Relaxed structures: MgCl2 on Bi2Te2Se

In the stack, the two sheets are strained by up to about 3% to share a cell.

The stack (Bi6Cl8Mg4Se3Te6), relaxed in r2SCAN+rVV10:
27
Lattice="7.3341 0 0 -3.6671 6.3515 0 0 0 27.577" pbc="T T F"
Te 3.664 2.113 6.97
Te -0.003 4.23 6.969
Te 3.664 6.348 6.968
Bi 6.109 2.112 8.749
Bi 2.442 4.231 8.748
Bi -1.226 6.348 8.748
Se 4.888 0 10.62
Se 1.221 2.111 10.621
Se 4.884 4.23 10.622
Bi 3.663 2.114 12.493
Bi -0.003 4.231 12.493
Bi 3.665 6.346 12.492
Te -1.222 2.123 14.267
Te 2.435 4.23 14.277
Te -1.223 6.339 14.274
Cl 0.309 4.405 17.841
Cl 3.988 4.406 17.848
Cl 2.142 1.24 17.855
Cl 5.809 1.219 17.863
Mg 0.319 0.18 19.206
Mg 3.985 0.179 19.206
Mg -1.514 3.358 19.205
Mg 2.152 3.359 19.204
Cl 0.31 2.291 20.561
Cl 3.978 2.29 20.561
Cl -1.521 5.466 20.56
Cl 2.145 5.462 20.561
